Relaxed structures: P63/mmc C(0001) on P21/m Ir4Si5(10-1)

18 cells of C(0001) on 2 of Ir4Si5(10-1), with [11-20] along [010]; the film is strained by −0.4% and −2.0% in the plane and +0.2% along its normal. The learned potential PET-MAD placed the film on the substrate, for up to three pairs of terminations. DFT then relaxed up to 6 Å on each side of the interface, with the rest of the substrate held and the rest of the film rigid, and the same atoms of each slab alone.

The interface (C144Ir48Si60), relaxed in r2SCAN+rVV10:
252
Lattice="7.2229 0 0 0 12.7157 0 0 0 43.2" pbc="T T F"
Si 2.705 3.063 6.964
Si 6.317 3.063 6.964
Ir 0.9 4.436 7.6
Ir 4.511 4.436 7.6
Si 2.71 6.156 7.595
Si 6.321 6.156 7.595
Ir 0.899 1.591 7.728
Ir 4.51 1.591 7.728
Ir 2.707 8.57 7.845
Ir 6.318 8.57 7.845
Si 2.704 10.942 7.886
Si 6.316 10.942 7.886
Ir 0.898 11.854 9.045
Ir 4.51 11.854 9.045
Si 0.901 9.412 9.074
Si 4.513 9.412 9.074
Si 2.706 0.957 9.171
Si 6.317 0.957 9.171
Si 0.903 3.072 9.569
Si 4.515 3.072 9.569
Ir 2.707 5.059 9.787
Ir 6.318 5.059 9.787
Si 2.709 7.553 9.921
Si 6.32 7.553 9.921
Si 0.902 5.992 10.862
Si 4.514 5.992 10.862
Ir 2.707 2.541 11.049
Ir 6.319 2.541 11.049
Si 0.905 10.777 11.25
Si 4.516 10.777 11.25
Ir 2.707 12.444 11.279
Ir 6.319 12.444 11.279
Ir 0.901 8.365 11.365
Ir 4.513 8.365 11.365
Si 0.903 1.141 12.198
Si 4.514 1.141 12.198
Si 2.709 4.656 12.264
Si 6.32 4.656 12.264
Ir 0.903 6.071 13.177
Ir 4.514 6.071 13.177
Si 2.709 7.755 13.182
Si 6.32 7.755 13.182
Ir 2.709 10.171 13.173
Ir 6.32 10.171 13.173
Ir 0.903 3.236 13.362
Ir 4.514 3.236 13.362
Si 2.709 12.534 13.61
Si 6.32 12.534 13.61
Si 0.903 10.989 14.646
Si 4.514 10.989 14.646
Ir 0.903 0.727 14.698
Ir 4.514 0.727 14.698
Si 2.709 2.757 14.858
Si 6.32 2.757 14.858
Si 0.903 4.769 15.238
Si 4.514 4.769 15.238
Ir 2.709 6.8 15.397
Ir 6.32 6.8 15.397
Si 2.709 9.253 15.449
Si 6.32 9.253 15.449
Si 0.903 7.708 16.485
Si 4.514 7.708 16.485
Ir 2.709 4.29 16.733
Ir 6.32 4.29 16.733
Ir 2.709 1.456 16.918
Ir 6.32 1.456 16.918
Ir 0.903 10.071 16.922
Ir 4.514 10.071 16.922
Si 0.903 12.488 16.913
Si 4.514 12.488 16.913
Si 0.903 2.888 17.818
Si 4.515 2.898 17.764
Si 2.7 6.381 17.898
Si 6.33 6.382 17.897
Ir 0.904 7.801 18.843
Ir 4.515 7.83 18.802
Ir 2.74 11.867 18.783
Ir 6.291 11.867 18.783
Si 2.7 9.438 18.857
Si 6.33 9.438 18.856
Ir 4.516 4.974 19.014
Ir 0.903 4.989 19.087
Si 2.735 1.549 19.213
Si 6.296 1.549 19.213
Si 0.904 12.679 20.141
Si 4.516 0.012 20.204
Ir 0.904 2.414 20.258
Ir 4.516 2.478 20.361
Si 2.714 4.443 20.486
Si 6.317 4.444 20.488
Si 4.518 6.614 20.804
Si 0.904 6.588 21.007
Si 2.727 10.862 21.037
Si 6.304 10.862 21.036
Ir 2.733 8.445 21.116
Ir 6.299 8.444 21.115
Si 0.904 9.325 22.176
Si 4.516 9.394 22.214
Ir 2.902 5.897 22.349
Ir 0.903 11.685 22.285
Ir 4.516 11.788 22.327
Si 0.905 1.311 22.427
Ir 6.131 5.897 22.355
Ir 2.472 3.111 22.499
Ir 6.563 3.111 22.499
Si 4.517 1.537 22.552
Si 4.517 4.157 22.939
Si 0.906 4.862 23.01
C 4.62 8.445 25.728
C 7.027 8.447 25.744
C 1.009 9.16 25.731
C 3.417 9.16 25.713
C 5.824 9.161 25.71
C 1.008 10.57 25.74
C 3.418 10.57 25.724
C 5.826 10.571 25.722
C 4.622 11.283 25.745
C 2.207 7.042 25.842
C 4.617 7.037 25.814
C 7.024 7.041 25.84
C 2.213 8.448 25.752
C 2.214 11.28 25.764
C 7.029 11.285 25.758
C 4.62 12.69 25.845
C 1.009 0.683 25.925
C 3.415 0.681 25.917
C 5.824 0.683 25.915
C 1.004 6.331 25.913
C 3.411 6.328 25.889
C 5.821 6.326 25.889
C 2.212 12.687 25.867
C 7.027 12.691 25.859
C 1.007 2.089 26.011
C 3.415 2.086 26.015
C 5.822 2.087 26.015
C 2.212 2.799 26.045
C 4.618 2.797 26.044
C 7.027 2.801 26.044
C 4.618 4.207 26.028
C 1.007 4.922 26.01
C 3.414 4.923 26.012
C 5.822 4.921 26.011
C 2.212 4.208 26.055
C 7.024 4.21 26.053
C 1.051 0.672 29.238
C 3.46 0.673 29.238
C 5.866 0.673 29.238
C 2.255 7.036 29.216
C 4.662 7.037 29.214
C 7.07 7.037 29.217
C 1.051 7.747 29.197
C 3.459 7.747 29.194
C 5.866 7.746 29.195
C 1.052 9.155 29.169
C 3.459 9.154 29.169
C 5.866 9.153 29.166
C 2.256 9.863 29.163
C 4.663 9.863 29.164
C 7.07 9.864 29.167
C 2.253 11.271 29.18
C 4.662 11.272 29.178
C 7.07 11.272 29.183
C 1.051 11.981 29.198
C 3.456 11.98 29.199
C 5.866 11.981 29.196
C 2.255 1.384 29.257
C 4.663 1.384 29.259
C 7.07 1.384 29.258
C 2.255 2.793 29.285
C 4.662 2.792 29.285
C 7.07 2.793 29.286
C 1.051 3.507 29.289
C 3.458 3.506 29.291
C 5.865 3.507 29.288
C 1.051 4.916 29.273
C 3.459 4.915 29.277
C 5.868 4.916 29.274
C 2.255 5.628 29.257
C 4.663 5.629 29.255
C 7.071 5.63 29.259
C 1.055 0.651 32.575
C 3.463 0.651 32.575
C 5.87 0.651 32.575
C 1.055 2.061 32.575
C 3.463 2.061 32.575
C 5.87 2.061 32.575
C 2.259 2.771 32.575
C 4.667 2.771 32.575
C 7.074 2.771 32.575
C 2.259 4.18 32.575
C 4.667 4.18 32.575
C 7.074 4.18 32.575
C 1.055 4.89 32.575
C 3.463 4.89 32.575
C 5.87 4.89 32.575
C 1.055 6.3 32.575
C 3.463 6.3 32.575
C 5.87 6.3 32.575
C 2.259 7.009 32.575
C 4.667 7.009 32.575
C 7.074 7.009 32.575
C 2.259 8.419 32.575
C 4.667 8.419 32.575
C 7.074 8.419 32.575
C 1.055 9.129 32.575
C 3.463 9.129 32.575
C 5.87 9.129 32.575
C 1.055 10.538 32.575
C 3.463 10.538 32.575
C 5.87 10.538 32.575
C 2.259 11.248 32.575
C 4.667 11.248 32.575
C 7.074 11.248 32.575
C 2.259 12.657 32.575
C 4.667 12.657 32.575
C 7.074 12.657 32.575
C 1.028 0.65 36.103
C 3.436 0.65 36.103
C 5.843 0.65 36.103
C 2.232 1.36 36.103
C 4.639 1.36 36.103
C 7.047 1.36 36.103
C 2.232 2.769 36.103
C 4.639 2.769 36.103
C 7.047 2.769 36.103
C 1.028 3.479 36.103
C 3.436 3.479 36.103
C 5.843 3.479 36.103
C 1.028 4.889 36.103
C 3.436 4.889 36.103
C 5.843 4.889 36.103
C 2.232 5.598 36.103
C 4.639 5.598 36.103
C 7.047 5.598 36.103
C 2.232 7.008 36.103
C 4.639 7.008 36.103
C 7.047 7.008 36.103
C 1.028 7.718 36.103
C 3.436 7.718 36.103
C 5.843 7.718 36.103
C 1.028 9.127 36.103
C 3.436 9.127 36.103
C 5.843 9.127 36.103
C 2.232 9.837 36.103
C 4.639 9.837 36.103
C 7.047 9.837 36.103
C 2.232 11.246 36.103
C 4.639 11.246 36.103
C 7.047 11.246 36.103
C 1.028 11.956 36.103
C 3.436 11.956 36.103
C 5.843 11.956 36.103

The strained slab of P63/mmc C(0001) alone (C144), relaxed in r2SCAN+rVV10:
144
Lattice="7.2229 0 0 0 12.7157 0 0 0 24" pbc="T T F"
C 1.091 0.671 7.01
C 3.498 0.67 7.009
C 5.904 0.669 7.009
C 1.095 2.079 7.01
C 3.501 2.078 7.01
C 5.91 2.078 7.01
C 2.298 2.791 7.01
C 4.706 2.789 7.009
C 7.114 2.791 7.01
C 2.305 4.199 7.01
C 4.714 4.197 7.01
C 7.12 4.198 7.01
C 1.101 4.909 7.01
C 3.51 4.908 7.009
C 5.917 4.91 7.01
C 1.104 6.317 7.01
C 3.511 6.316 7.01
C 5.92 6.317 7.01
C 2.308 7.028 7.009
C 4.715 7.027 7.01
C 7.123 7.028 7.009
C 2.303 8.437 7.01
C 4.71 8.435 7.01
C 7.117 8.435 7.01
C 1.097 9.148 7.009
C 3.508 9.149 7.01
C 5.914 9.147 7.01
C 1.092 10.556 7.01
C 3.499 10.557 7.01
C 5.907 10.555 7.01
C 2.296 11.267 7.01
C 4.703 11.265 7.009
C 7.111 11.267 7.01
C 2.294 12.675 7.01
C 4.701 12.673 7.01
C 7.109 12.675 7.01
C 1.102 0.698 10.374
C 3.511 0.696 10.373
C 5.917 0.699 10.373
C 2.307 1.407 10.375
C 4.713 1.408 10.375
C 7.121 1.409 10.375
C 2.303 2.816 10.373
C 4.71 2.816 10.374
C 7.118 2.817 10.373
C 1.099 3.529 10.374
C 3.506 3.528 10.374
C 5.913 3.528 10.374
C 1.1 4.937 10.374
C 3.509 4.937 10.374
C 5.917 4.936 10.374
C 2.305 5.647 10.374
C 4.713 5.648 10.374
C 7.12 5.649 10.374
C 2.309 7.055 10.374
C 4.718 7.057 10.374
C 7.125 7.057 10.374
C 1.107 7.768 10.374
C 3.513 7.766 10.374
C 5.922 7.769 10.374
C 1.108 9.176 10.374
C 3.517 9.175 10.374
C 5.925 9.177 10.374
C 2.312 9.885 10.374
C 4.72 9.887 10.374
C 7.128 9.888 10.374
C 2.311 11.293 10.373
C 4.718 11.295 10.374
C 7.126 11.296 10.374
C 1.109 12.006 10.375
C 3.514 12.004 10.375
C 5.922 12.006 10.375
C 1.115 0.678 13.721
C 3.522 0.678 13.721
C 5.93 0.678 13.721
C 1.115 2.088 13.722
C 3.522 2.088 13.722
C 5.93 2.088 13.722
C 2.318 2.798 13.721
C 4.726 2.798 13.721
C 7.134 2.798 13.721
C 2.318 4.207 13.722
C 4.726 4.207 13.722
C 7.134 4.207 13.722
C 1.115 4.917 13.721
C 3.522 4.917 13.721
C 5.93 4.917 13.721
C 1.115 6.326 13.722
C 3.522 6.326 13.722
C 5.93 6.326 13.722
C 2.318 7.036 13.721
C 4.726 7.036 13.721
C 7.134 7.036 13.721
C 2.318 8.446 13.722
C 4.726 8.446 13.722
C 7.134 8.446 13.722
C 1.115 9.155 13.721
C 3.522 9.155 13.721
C 5.93 9.155 13.721
C 1.115 10.565 13.722
C 3.522 10.565 13.722
C 5.93 10.565 13.722
C 2.318 11.275 13.721
C 4.726 11.275 13.721
C 7.134 11.275 13.721
C 2.318 12.684 13.722
C 4.726 12.684 13.722
C 7.134 12.684 13.722
C 2.291 1.387 17.249
C 4.699 1.387 17.249
C 7.106 1.387 17.249
C 1.087 3.506 17.249
C 3.495 3.506 17.249
C 5.903 3.506 17.249
C 2.291 5.625 17.249
C 4.699 5.625 17.249
C 7.106 5.625 17.249
C 1.087 7.745 17.249
C 3.495 7.745 17.249
C 5.903 7.745 17.249
C 2.291 9.864 17.249
C 4.699 9.864 17.249
C 7.106 9.864 17.249
C 1.087 11.983 17.249
C 3.495 11.983 17.249
C 5.903 11.983 17.249
C 1.087 0.677 17.25
C 3.495 0.677 17.25
C 5.903 0.677 17.25
C 2.291 2.796 17.25
C 4.699 2.796 17.25
C 7.106 2.796 17.25
C 1.087 4.915 17.25
C 3.495 4.915 17.25
C 5.903 4.915 17.25
C 2.291 7.035 17.25
C 4.699 7.035 17.25
C 7.106 7.035 17.25
C 1.087 9.154 17.25
C 3.495 9.154 17.25
C 5.903 9.154 17.25
C 2.291 11.273 17.25
C 4.699 11.273 17.25
C 7.106 11.273 17.25

The interface (C144Ir48Si60), relaxed in r2SCAN+rVV10:
252
Lattice="7.2229 0 0 0 12.7157 0 0 0 43.2" pbc="T T F"
Si 0.9 3.383 6.779
Si 4.511 3.383 6.779
Ir 2.706 5.223 6.867
Ir 6.318 5.223 6.867
Si 2.706 7.71 7.153
Si 6.317 7.71 7.153
Si 0.902 6.149 7.931
Si 4.514 6.149 7.931
Ir 2.704 2.614 8.018
Ir 6.315 2.614 8.018
Si 0.899 10.785 8.395
Si 4.511 10.785 8.395
Ir 2.706 12.498 8.359
Ir 6.317 12.498 8.359
Ir 0.897 8.433 8.616
Ir 4.509 8.433 8.616
Si 0.9 1.179 9.086
Si 4.512 1.179 9.086
Si 2.708 4.659 9.297
Si 6.319 4.659 9.297
Si 2.706 7.773 10.232
Si 6.318 7.773 10.232
Ir 0.902 6.031 10.255
Ir 4.513 6.031 10.255
Ir 2.706 10.214 10.279
Ir 6.318 10.214 10.279
Ir 0.9 3.23 10.352
Ir 4.511 3.23 10.352
Si 2.705 12.581 10.628
Si 6.317 12.581 10.628
Ir 0.898 0.773 11.717
Ir 4.51 0.773 11.717
Si 0.9 11.039 11.691
Si 4.512 11.039 11.691
Si 2.707 2.756 11.88
Si 6.319 2.756 11.88
Si 0.903 4.769 12.272
Si 4.514 4.769 12.272
Ir 2.709 6.8 12.432
Ir 6.32 6.8 12.432
Si 2.709 9.253 12.484
Si 6.32 9.253 12.484
Si 0.903 7.708 13.52
Si 4.514 7.708 13.52
Ir 2.709 4.29 13.768
Ir 6.32 4.29 13.768
Si 0.903 12.488 13.948
Si 4.514 12.488 13.948
Ir 2.709 1.456 13.953
Ir 6.32 1.456 13.953
Ir 0.903 10.071 13.957
Ir 4.514 10.071 13.957
Si 0.903 2.87 14.867
Si 4.514 2.87 14.867
Si 2.709 6.386 14.932
Si 6.32 6.386 14.932
Ir 0.903 7.801 15.846
Ir 4.514 7.801 15.846
Ir 2.709 11.901 15.842
Ir 6.32 11.901 15.842
Si 2.709 9.484 15.851
Si 6.32 9.484 15.851
Ir 0.903 4.966 16.031
Ir 4.514 4.966 16.031
Si 2.709 1.548 16.279
Si 6.32 1.548 16.279
Si 0.903 0.003 17.314
Si 4.514 0.003 17.314
Ir 0.903 2.457 17.366
Ir 4.514 2.457 17.366
Si 2.709 4.487 17.526
Si 6.32 4.487 17.526
Si 0.922 6.503 17.936
Si 4.493 6.503 17.935
Ir 2.708 8.499 18.089
Ir 6.319 8.513 18.099
Si 2.708 10.944 18.106
Si 6.319 10.944 18.099
Si 0.92 9.41 19.178
Si 4.495 9.41 19.178
Ir 6.318 6.019 19.417
Si 0.897 1.477 19.538
Si 4.518 1.477 19.539
Ir 2.708 3.222 19.532
Ir 2.708 6.045 19.548
Ir 0.894 11.773 19.515
Ir 4.522 11.773 19.516
Ir 6.32 3.204 19.582
Si 0.882 4.612 20.461
Si 4.533 4.61 20.461
Si 6.317 8.169 20.612
Si 2.707 8.072 20.798
Ir 2.704 0.787 21.195
Ir 6.322 0.81 21.251
Ir 0.91 9.507 21.453
Ir 4.503 9.507 21.452
Si 2.706 11.14 21.5
Si 6.318 11.147 21.486
Si 2.704 3.09 21.818
Ir 0.691 6.674 21.761
Ir 4.721 6.67 21.764
Si 6.322 3.13 21.927
Si 0.921 1.54 22.59
Si 4.494 1.537 22.58
Si 2.705 6.106 22.712
Ir 4.458 4.04 22.879
Ir 0.957 4.051 22.885
Si 6.318 5.682 23.104
C 2.546 10.671 25.845
C 4.955 10.671 25.848
C 1.338 0.074 25.909
C 3.746 0.073 25.912
C 6.155 0.074 25.921
C 2.543 7.845 25.944
C 6.153 8.55 25.921
C 1.338 8.552 25.906
C 3.747 8.553 25.908
C 1.342 9.959 25.852
C 3.75 9.961 25.855
C 6.156 9.957 25.864
C 0.137 10.669 25.85
C 0.135 12.077 25.879
C 2.542 12.08 25.871
C 4.952 12.079 25.88
C 1.339 1.481 25.997
C 3.747 1.48 25.999
C 6.155 1.48 26.015
C 2.543 2.193 26.029
C 2.549 6.438 26.026
C 0.135 7.843 25.965
C 4.949 7.839 25.967
C 0.135 2.192 26.055
C 4.951 2.192 26.056
C 0.14 3.601 26.1
C 2.547 3.601 26.063
C 4.953 3.6 26.103
C 1.344 4.319 26.076
C 3.75 4.318 26.082
C 6.158 4.309 26.14
C 1.345 5.729 26.073
C 3.752 5.727 26.074
C 6.161 5.72 26.103
C 0.141 6.437 26.06
C 4.956 6.434 26.065
C 1.331 0.124 29.324
C 3.739 0.125 29.324
C 6.146 0.124 29.326
C 0.127 0.836 29.342
C 2.535 0.836 29.339
C 4.943 0.836 29.342
C 1.331 8.603 29.325
C 3.738 8.603 29.326
C 6.146 8.604 29.327
C 0.127 9.313 29.314
C 2.535 9.313 29.311
C 4.942 9.313 29.314
C 0.129 10.721 29.302
C 2.538 10.722 29.3
C 4.945 10.721 29.302
C 1.333 11.432 29.305
C 3.741 11.433 29.304
C 6.148 11.432 29.307
C 0.128 2.244 29.373
C 2.536 2.244 29.37
C 4.944 2.244 29.374
C 1.332 2.957 29.381
C 3.74 2.956 29.383
C 6.148 2.957 29.389
C 1.331 4.366 29.393
C 3.74 4.364 29.394
C 6.147 4.365 29.398
C 0.127 5.078 29.395
C 2.536 5.076 29.388
C 4.943 5.077 29.395
C 0.13 6.486 29.373
C 2.537 6.484 29.371
C 4.945 6.484 29.374
C 1.334 7.196 29.356
C 3.741 7.195 29.355
C 6.148 7.196 29.361
C 1.333 0.118 32.692
C 3.741 0.118 32.692
C 6.148 0.118 32.692
C 1.333 1.527 32.692
C 3.741 1.527 32.692
C 6.149 1.527 32.692
C 0.129 2.237 32.692
C 2.537 2.237 32.692
C 4.945 2.237 32.692
C 0.129 3.647 32.692
C 2.537 3.647 32.692
C 4.945 3.647 32.692
C 1.333 4.356 32.692
C 3.741 4.356 32.692
C 6.148 4.356 32.692
C 1.333 5.766 32.692
C 3.741 5.766 32.692
C 6.149 5.766 32.692
C 0.129 6.476 32.692
C 2.537 6.476 32.692
C 4.945 6.476 32.692
C 0.129 7.885 32.692
C 2.537 7.885 32.692
C 4.945 7.885 32.692
C 1.333 8.595 32.692
C 3.741 8.595 32.692
C 6.148 8.595 32.692
C 1.333 10.004 32.692
C 3.741 10.004 32.692
C 6.149 10.004 32.692
C 0.129 10.714 32.692
C 2.537 10.714 32.692
C 4.945 10.714 32.692
C 0.129 12.124 32.692
C 2.537 12.124 32.692
C 4.945 12.124 32.692
C 1.306 0.116 36.221
C 3.714 0.116 36.221
C 6.121 0.116 36.221
C 0.102 0.826 36.22
C 2.51 0.826 36.22
C 4.917 0.826 36.22
C 0.102 2.236 36.221
C 2.51 2.236 36.221
C 4.917 2.236 36.221
C 1.306 2.946 36.22
C 3.714 2.946 36.22
C 6.121 2.946 36.22
C 1.306 4.355 36.221
C 3.714 4.355 36.221
C 6.121 4.355 36.221
C 0.102 5.065 36.22
C 2.51 5.065 36.22
C 4.917 5.065 36.22
C 0.102 6.474 36.221
C 2.51 6.474 36.221
C 4.917 6.474 36.221
C 1.306 7.184 36.22
C 3.714 7.184 36.22
C 6.121 7.184 36.22
C 1.306 8.594 36.221
C 3.714 8.594 36.221
C 6.121 8.594 36.221
C 0.102 9.303 36.22
C 2.51 9.303 36.22
C 4.917 9.303 36.22
C 0.102 10.713 36.221
C 2.51 10.713 36.221
C 4.917 10.713 36.221
C 1.306 11.423 36.22
C 3.714 11.423 36.22
C 6.121 11.423 36.22
